Relaxed point defects in Zn2HgTe3 (Cc)

Each is one defect in a periodic cell, named by the atoms that it adds and removes. Nearby atoms may have rearranged, and its site needn't be the most stable one. Unless it was free, the lattice is the bulk crystal's, which may come from another functional.

One interstitial H atom (HHg8Te24Zn16, charge +1), loosely relaxed in r2SCAN+rVV10:
49
Lattice="6.3322 -6.609 -7.1636 6.3322 6.609 -7.1636 8.8917 -6.609 7.2019" pbc="T T T"
Zn 11.422 -1.045 -10.792
Te 10.097 -3.129 -9.872
Te 13.893 -1.317 -9.924
Te 10.262 1.09 -9.819
Zn 14 -5.5 -7.191
Zn 10.224 -3.166 -7.242
Zn 10.176 1.084 -7.183
Hg 13.935 -1.148 -7.054
Te 8.887 -5.425 -6.714
Te 16.47 -5.365 -6.343
Te 9.004 -1.084 -6.251
Te 12.63 -3.472 -6.223
Te 8.806 3.125 -6.237
H 9.008 -5.375 -5.029
Zn 12.713 -7.721 -3.581
Zn 5.09 -3.38 -3.616
Zn 12.706 -3.312 -3.581
Zn 8.948 -1.071 -3.624
Zn 8.951 3.221 -3.598
Hg 16.475 -5.465 -3.519
Hg 12.672 1.14 -3.546
Hg 5.079 1.157 -3.549
Hg 8.846 -5.516 -2.86
Te 15.205 -7.846 -2.776
Te 3.802 -1.233 -2.839
Te 11.401 -1.218 -2.755
Te 7.553 -3.1 -2.654
Te 7.75 1.074 -2.656
Te 11.383 -9.765 -2.636
Te 11.605 -5.519 -2.618
Te 15.173 -3.149 -2.641
Zn 15.148 -12.129 -0.045
Zn 11.441 -9.862 0.009
Hg 15.216 -7.747 0.042
Zn 11.492 -5.526 0.031
Zn 7.647 -3.228 0.014
Zn 15.239 -3.248 -0.002
Hg 3.921 -1.338 -0.041
Hg 11.398 -1.132 0.079
Te 6.331 -5.36 0.794
Te 13.967 -5.375 0.833
Te 13.915 -10.056 0.946
Te 10.293 -7.69 0.942
Te 10.117 -3.467 0.93
Te 14.088 -1.084 0.948
Te 6.505 -1.056 0.95
Zn 10.189 -7.713 3.577
Zn 10.182 -3.352 3.572
Te 9.029 -5.528 4.499

One interstitial H atom (HHg8Te24Zn16, charge -1), loosely relaxed in r2SCAN+rVV10:
49
Lattice="6.3322 -6.609 -7.1636 6.3322 6.609 -7.1636 8.8917 -6.609 7.2019" pbc="T T T"
Zn 11.329 -1.083 -10.637
Te 13.861 -1.235 -9.912
Te 10.042 -3.191 -9.758
Te 10.205 1.119 -9.739
Zn 6.753 -6.266 -7.404
Zn 6.718 4.085 -7.388
Zn 13.949 -5.455 -7.155
Zn 10.094 -3.204 -7.115
Hg 14.008 -1.141 -7.08
Zn 10.101 1.058 -7.107
Te 8.948 -5.399 -6.277
Te 16.407 -5.301 -6.28
Te 12.619 1.19 -6.33
Te 12.589 -3.41 -6.213
Te 8.861 -1.076 -6.207
Te 8.9 3.191 -6.151
Zn 5.015 -3.347 -3.662
Hg 4.98 1.118 -3.685
Zn 12.634 -3.36 -3.57
Zn 8.861 -1.075 -3.575
Zn 12.738 -7.706 -3.527
Hg 8.817 -5.454 -3.455
Hg 12.592 1.143 -3.497
Zn 8.874 3.249 -3.514
Hg 16.405 -5.532 -3.426
Te 3.752 -1.226 -2.753
Te 15.112 -3.138 -2.72
Te 11.335 -1.238 -2.721
Te 11.347 -9.752 -2.585
Te 15.171 -7.873 -2.592
Te 11.525 -5.536 -2.606
Te 7.491 -3.137 -2.626
Te 7.667 1.088 -2.622
H 1.176 -1.12 -0.716
Zn 7.616 -3.317 0.014
Zn 11.566 -9.897 0.079
Zn 11.583 -5.494 0.051
Hg 3.982 -1.14 0.122
Hg 11.157 -1.128 0.102
Hg 14.858 -7.739 0.366
Te 14.059 -5.129 0.758
Te 14.008 -10.292 0.936
Te 10.374 -7.69 0.911
Te 10.066 -3.529 0.982
Te 6.621 -1.085 1.002
Te 13.816 -1.068 1.111
Zn 10.159 -7.693 3.527
Zn 10.141 -3.325 3.639
Te 8.968 -5.534 4.463

One interstitial H atom (HHg8Te24Zn16, atomic moments summing to 0.6 μB), loosely relaxed in r2SCAN+rVV10:
49
Lattice="6.3322 -6.609 -7.1636 6.3322 6.609 -7.1636 8.8917 -6.609 7.2019" pbc="T T T"
Zn 11.428 -1.069 -10.745
Te 13.912 -1.197 -9.935
Te 10.088 -3.114 -9.813
Te 10.241 1.089 -9.793
Zn 10.202 -3.166 -7.155
Zn 10.148 1.085 -7.16
Zn 13.952 -5.512 -7.142
Hg 6.309 -1.14 -7.104
Hg 13.915 -1.118 -7.109
Te 8.855 -5.42 -6.695
Te 16.439 -5.363 -6.318
Te 12.628 1.249 -6.335
Te 12.63 -3.446 -6.184
Te 8.982 -1.072 -6.184
Te 8.779 3.115 -6.18
Hg 8.88 -5.443 -3.726
Zn 5.069 -3.346 -3.562
Zn 12.71 -7.702 -3.511
Hg 16.454 -5.458 -3.488
Zn 12.688 -3.365 -3.528
Zn 8.87 -1.091 -3.542
Hg 5.035 1.144 -3.497
Hg 12.62 1.143 -3.511
Zn 8.856 3.265 -3.531
Te 3.763 -1.24 -2.753
Te 15.202 -7.848 -2.724
Te 11.364 -1.239 -2.742
Te 11.331 -9.755 -2.611
Te 11.537 -5.535 -2.612
Te 7.535 -3.161 -2.638
Te 15.156 -3.138 -2.602
Te 7.718 1.085 -2.606
H 2.53 1.089 -1.253
Zn 15.114 -12.125 0.019
Zn 11.411 -9.85 0.031
Zn 11.439 -5.529 0.019
Zn 7.634 -3.265 0.005
Zn 15.221 -3.248 0.038
Hg 3.9 -1.311 0.098
Hg 11.354 -1.145 0.084
Te 13.919 -5.373 0.868
Te 13.872 -10.05 0.992
Te 10.259 -7.684 0.983
Te 10.09 -3.478 0.974
Te 6.516 -1.091 1.007
Te 14.045 -1.09 0.984
Zn 10.16 -7.68 3.624
Zn 10.17 -3.361 3.623
Te 8.944 -5.516 4.536
